Relaxed crystal structures

MgB2O4 (P21), relaxed in r2SCAN:
{"group": "P2_1", "cell": {"a": 6.261, "b": 4.192, "c": 4.41, "beta": 88.51}, "sites": [["Mg", "2a", 0.4907, 0.1, 0.2633], ["B", "2a", 0.215, 1.0337, 0.8224], ["B", "2a", -0.0035, 1.0506, 0.3295], ["O", "2a", 0.4384, 0.1145, 0.7402], ["O", "2a", 0.1838, 0.1077, 0.141], ["O", "2a", 0.1963, 0.6937, 0.7636], ["O", "2a", 0.049, 0.1967, 0.6328]]}

BeAl2O4 (Imma), relaxed in r2SCAN:
{"group": "Imma", "cell": {"a": 5.428, "b": 10.944, "c": 7.693}, "sites": [["Be", "8h", 0, 0.1268, 0.6183], ["Al", "4a", 0, 0, 0], ["Al", "4e", 0, 0.25, 0.9534], ["Al", "8g", 0.25, 0.1212, 0.25], ["O", "4e", 0, 0.25, 0.2368], ["O", "4e", 0, 0.25, 0.7252], ["O", "8h", 0, 1.0062, 0.247], ["O", "16j", 0.2377, 0.1249, 1.0053]]}

BeAl2O4 (Pmma), relaxed in r2SCAN:
{"group": "Pmma", "cell": {"a": 5.413, "b": 2.754, "c": 7.662}, "sites": [["Be", "2e", 0.25, 0, 0.3668], ["Al", "2a", 0, 0, 0], ["Al", "2f", 0.25, 0.5, 0.6996], ["O", "2f", 0.25, 0.5, 0.9961], ["O", "2f", 0.25, 0.5, 0.4717], ["O", "4i", 0.0182, 0, 0.7584]]}

BeAl2O4 (Imma), relaxed in r2SCAN:
{"group": "Imma", "cell": {"a": 5.424, "b": 16.455, "c": 7.685}, "sites": [["Be", "8h", 0, 0.0851, 0.6175], ["Be", "4e", 0, 0.25, 0.6176], ["Al", "4a", 0, 0, 0], ["Al", "8h", 0, 0.1667, 0.9523], ["Al", "8g", 0.25, 0.0801, 0.25], ["Al", "4c", 0.25, 0.25, 0.25], ["O", "8h", 0, 0.1671, 0.2407], ["O", "8h", 0, 0.1661, 0.7242], ["O", "8h", 0, 0.0041, 0.2472], ["O", "16j", 0.237, 0.0832, 0.0062], ["O", "8i", 0.2339, 0.25, 0.0067]]}

BeAl2O4 (Pmma), relaxed in r2SCAN:
{"group": "Pmma", "cell": {"a": 5.428, "b": 10.944, "c": 7.686}, "sites": [["Be", "2e", 0.25, 0, 0.1288], ["Be", "4k", 0.25, 0.2507, 0.3701], ["Be", "2f", 0.25, 0.5, 0.3675], ["Al", "2c", 0, 0, 0.5], ["Al", "4k", 0.25, 0.125, 0.7491], ["Al", "4g", 0, 0.245, 0], ["Al", "4k", 0.25, 0.3748, 0.7021], ["Al", "2b", 0, 0.5, 0], ["O", "4k", 0.25, 0.3752, 0.991], ["O", "4k", 0.25, 0.3739, 0.4742], ["O", "4k", 0.25, 0.1294, 0.9978], ["O", "4k", 0.25, 0.119, 0.5048], ["O", "4i", 0.0093, 0, 0.7471], ["O", "8l", 0.0131, 0.2494, 0.7571], ["O", "4j", 0.0163, 0.5, 0.7569]]}
